Relaxed surfaces of SrO2 (I4/mmm)

Miller indices refer to the conventional cell with roughly a = 3.5 Å, c = 6.5 Å. A slab's termination, or an adsorbate's site, needn't be the most stable one. Unless it was free, the lattice is the bulk crystal's, which may come from another functional.

A (110) slab (12 O and 6 Sr atoms), relaxed in r2SCAN+rVV10:
18
Lattice="4.1453 0 0 -1.1496 3.9827 0 0 0 27.8589" pbc="T T F"
Sr 0 0 7.746
O 2.093 1.543 7.722
O 0.902 2.439 7.722
O 3.551 0.447 10.184
Sr 1.498 1.991 10.183
O -0.556 3.536 10.184
Sr 0 0 12.684
O 2.092 1.544 12.685
O 0.904 2.438 12.685
O 3.551 0.447 15.174
Sr 1.498 1.991 15.175
O -0.555 3.536 15.174
Sr 0 0 17.676
O 2.092 1.545 17.674
O 0.904 2.438 17.674
O 3.55 0.448 20.137
Sr 1.498 1.991 20.113
O -0.554 3.535 20.137

A (111) slab (20 O and 10 Sr atoms), relaxed in r2SCAN+rVV10 with the first 12 atoms held:
30
Lattice="4.9836 0 0 -2.4918 7.0787 0 0 0 26.4188" pbc="T T F"
O 0 4.628 11.198
Sr 2.492 5.324 11.46
O 0 6.02 11.722
O 0 0.65 12.365
Sr 2.492 1.346 12.626
O 0 2.042 12.888
O 2.492 3.751 13.531
Sr 0 4.447 13.792
O 2.492 5.143 14.054
O 0 6.852 14.697
Sr 0 0.469 14.959
O 2.492 1.165 15.22
O 0 2.563 7.673
Sr 2.492 3.395 8.02
O 0 3.91 8.324
O 2.492 5.644 8.739
Sr 0 6.212 9.17
O 2.492 6.848 9.586
O 2.492 1.572 9.769
Sr 0 2.175 10.175
O 2.492 2.868 10.506
O 0 2.926 15.913
Sr 2.492 3.619 16.244
O 0 4.221 16.65
O 2.492 6.025 16.833
Sr 0 6.66 17.249
O 0 0.149 17.68
O 2.492 1.884 18.095
Sr 0 2.399 18.399
O 2.492 3.231 18.746

A (321) slab (44 O and 22 Sr atoms), relaxed in r2SCAN+rVV10 with the first 26 atoms held:
66
Lattice="8.2906 0 0 0.8015 10.2638 0 0 0 26.0358" pbc="T T F"
Sr 3.797 5.19 11.193
Sr 7.942 5.19 11.193
O 1.705 6.689 11.568
O 5.85 6.689 11.568
O 2.894 7.556 11.785
O 7.039 7.556 11.785
Sr 0.801 9.054 12.16
Sr 4.947 9.054 12.16
O 2.053 0.288 12.534
O 6.199 0.288 12.534
O 3.242 1.156 12.752
O 7.387 1.156 12.752
Sr 1.15 2.654 13.126
Sr 5.295 2.654 13.126
O 3.203 4.152 13.501
O 7.348 4.152 13.501
O 4.391 5.019 13.718
O 8.537 5.019 13.718
Sr 2.299 6.517 14.093
Sr 6.445 6.517 14.093
O 4.352 8.015 14.468
O 8.498 8.015 14.468
O 1.396 8.883 14.685
O 5.541 8.883 14.685
Sr 2.647 0.117 15.06
Sr 6.793 0.117 15.06
O 3.107 3.587 7.185
O 3.095 2.513 8.001
O 7.208 2.585 8.094
Sr 5.39 3.952 8.237
Sr 0.868 3.863 8.295
O 3.173 5.547 8.704
O 7.282 5.546 8.7
O 4.398 6.231 8.929
O 8.546 6.255 8.942
Sr 2.295 7.823 9.298
Sr 6.5 7.831 9.315
O 4.39 9.191 9.621
O 8.554 9.197 9.634
O 1.43 10.057 9.946
O 5.539 10.064 9.967
Sr 6.886 1.31 10.053
Sr 2.717 1.29 10.182
O 4.732 2.856 10.433
O 0.637 2.767 10.647
O 1.745 3.744 10.769
O 5.847 3.706 10.884
O 0.606 1.63 15.424
O 5.764 2.47 15.441
O 4.734 1.565 16.035
Sr 3.764 3.972 15.992
O 1.759 2.325 16.074
Sr 7.755 3.841 16.332
O 1.71 5.405 16.259
O 5.815 5.493 16.333
O 2.864 6.228 16.716
O 6.949 6.392 16.673
Sr 4.795 7.681 16.936
Sr 0.777 7.612 17.001
O 2.917 9.227 17.21
O 7.835 9.699 17.244
O 4.055 9.993 17.828
Sr 0.74 0.896 17.966
O 7.288 2.407 18.175
Sr 5.522 0.962 18.304
O 8.094 9.383 18.666

A (211) slab (40 O and 20 Sr atoms), relaxed in r2SCAN+rVV10 with the first 26 atoms held:
60
Lattice="7.5044 0 0 3.3095 7.151 0 0 0 30.7317" pbc="T T F"
O 6.021 1.555 12.299
O 3.923 5.131 12.299
O 7.334 0.947 12.644
O 5.236 4.523 12.644
Sr 7.504 3.473 13.238
Sr 5.407 7.049 13.238
O 2.268 2.423 13.833
O 7.675 5.999 13.833
O 3.581 1.816 14.177
O 8.988 5.391 14.177
Sr 5.85 0.766 14.771
Sr 3.752 4.341 14.771
O 6.021 3.292 15.366
O 3.923 6.867 15.366
O 7.334 2.684 15.71
O 5.236 6.259 15.71
Sr 2.097 1.634 16.304
Sr 7.504 5.21 16.304
O 4.366 0.584 16.899
O 2.268 4.16 16.899
O 3.581 3.552 17.243
O 8.988 7.128 17.243
Sr 5.85 2.502 17.838
Sr 3.752 6.078 17.838
O 8.118 1.453 18.432
O 6.021 5.028 18.432
O 7.997 6.301 7.529
O 6.954 5.709 8.134
O 1.536 2.176 8.235
Sr 3.589 1.136 8.611
Sr 9.314 4.409 8.556
O 4.011 3.521 9.275
O 9.375 7.009 9.301
O 3.07 6.343 9.614
O 5.201 2.767 9.691
Sr 7.576 1.751 10.002
Sr 5.497 5.265 10.175
O 7.757 4.285 10.602
O 2.247 0.603 10.761
O 3.599 0.118 11.123
O 8.966 3.692 11.202
Sr 3.744 2.611 11.713
Sr 9.14 6.198 11.72
O 1.913 0.836 18.792
O 7.271 4.365 18.891
Sr 2.065 3.392 19.305
Sr 7.481 6.864 19.484
O 4.395 2.226 19.967
O 3.465 5.363 20.073
O 9.605 5.734 20.538
O 5.571 1.705 20.731
Sr 0.319 0.589 20.904
Sr 5.453 4.309 21.181
O 1.42 2.664 21.419
O 5.928 6.722 21.404
O 7.164 6.144 22.019
Sr 3.534 1.639 22.406
Sr 9.196 4.638 22.727
O 1.04 2.184 22.77
O 3.845 3.896 22.833

A (114) slab (20 O and 10 Sr atoms), relaxed in r2SCAN+rVV10 with the first 10 atoms held:
30
Lattice="4.9836 0 0 2.4918 5.9842 0 0 0 29.0534" pbc="T T F"
Sr 2.492 1.593 12.458
O 4.984 2.004 13.077
O 4.984 5.09 13.218
Sr 2.492 5.502 13.837
O 4.984 5.913 14.456
O 2.492 3.015 14.597
Sr 4.984 3.427 15.216
O 2.492 3.838 15.836
O 4.984 0.94 15.977
Sr 2.492 1.352 16.596
O 4.984 1.241 7.761
Sr 2.492 1.78 8.389
O 4.984 2.134 8.965
O 4.984 5.353 9.069
Sr 2.492 5.814 9.798
O 2.492 0.192 10.324
O 2.492 3.301 10.34
Sr 4.984 3.63 10.957
O 2.492 4.009 11.649
O 4.984 1.173 11.855
O 4.984 1.771 17.198
O 4.984 4.92 17.405
Sr 2.492 5.298 18.097
O 2.492 2.752 18.729
O 4.984 5.627 18.714
Sr 4.984 3.114 19.255
O 2.492 3.575 19.984
O 4.984 0.811 20.088
Sr 2.492 1.165 20.664
O 4.984 1.703 21.292
